Relaxed structures from a DFT study of these cases:
- bulk polar (Pca21) Hf0.5Zr0.5O2; ordered alloy, stress-free
- bulk fcc Rh; stress-free
- a shorted capacitor of polar (Pca21) Hf0.5Zr0.5O2 (111) between Rh(111) electrodes; 4 cation planes thick, ordered alloy, fcc Rh strained to fit the film, abrupt single-domain model

They can include metastable forms, forms that only their symmetry keeps from distorting, and reference structures, such as a clean host or a free molecule. Many lattices were held, and may come from another functional. Learned potentials proposed many of the starting structures, and made any amorphous part.

A periodic stack of film and electrode (8 Hf, 32 O, 35 Rh and 8 Zr atoms), relaxed in r2SCAN+rVV10 with its third lattice vector free:
83
Lattice="-3.4862 6.227 0 -7.2698 0 0 -2.3435 -0.7264 23.097" pbc="T T T"
Hf -8.925 3.233 0.173
O -3.487 2.007 0.507
O -9.005 5.374 0.934
O -6.92 2.954 0.984
O -0.612 0.395 1.726
O -4.568 3.762 1.94
O -3.301 -0.002 2.076
O -9.11 3.202 2.28
O -5.45 1.177 2.752
Hf -3.536 2.041 2.76
Zr -7.262 2.091 2.902
Zr -8.651 5.283 3
Hf -5.142 5.35 3.087
O -6.911 4.112 3.515
O -1.748 1.207 3.826
O -10.468 5.119 3.901
O -4.106 2.545 4.648
O -8.015 5.897 4.92
O -6.801 2.087 5.07
O -5.316 5.333 5.233
O -8.942 3.295 5.659
Hf -6.996 4.144 5.71
Zr -3.5 4.193 5.835
Zr -1.375 1.162 5.93
Hf -5.122 1.24 6.065
O -6.875 -0.014 6.497
O -5.258 3.336 6.79
O -3.174 1.103 6.874
O -7.682 4.801 7.472
O -7.933 1.8 7.864
O -10.354 4.183 7.983
O -5.298 1.266 8.237
O -5.112 5.524 8.566
Hf -7.002 0.04 8.664
Zr -3.509 0.041 8.836
Zr -4.825 3.281 8.888
Hf -8.646 3.369 8.883
O -3.018 2.114 9.435
O -6.723 3.685 9.548
O -8.814 5.388 9.593
Rh -9.673 2.452 11.449
Rh -7.616 0.699 11.506
Rh -6.976 3.383 11.548
Rh -2.928 -0.156 11.634
Rh -4.984 1.611 11.603
Rh -4.396 4.298 11.563
Rh -9.063 5.19 11.584
Rh -8.104 2.223 13.644
Rh -6.076 0.431 13.712
Rh -5.461 3.11 13.73
Rh -10.113 3.983 13.679
Rh -7.509 4.871 13.706
Rh -3.431 1.332 13.75
Rh -12.138 5.785 13.759
Rh -4.503 0.158 15.877
Rh -9.165 1.036 15.895
Rh -6.538 1.945 15.881
Rh -3.926 2.82 15.904
Rh -8.575 3.715 15.859
Rh -5.96 4.592 15.901
Rh -10.597 5.493 15.887
Rh -7.589 0.765 17.995
Rh -9.653 2.52 18.046
Rh -9.049 5.199 18.045
Rh -2.944 -0.15 18.101
Rh -4.957 1.664 18.082
Rh -7.008 3.443 18.059
Rh -11.673 4.331 18.093
Rh -8.043 2.264 20.132
Rh -10.114 4.017 20.138
Rh -8.588 -0.342 20.246
Rh -6.039 0.49 20.15
Rh -3.433 1.318 20.223
Rh -5.494 3.154 20.257
Rh -7.535 4.89 20.265
O -10.121 3.723 22.089
O -3.414 0.884 22.249
O -7.957 0.351 22.338
O -5.615 3.462 22.345
O -7.792 4.602 22.692
Zr -7.525 2.454 23.015
Hf -5.86 5.462 22.958
Zr -9.668 5.483 23.056
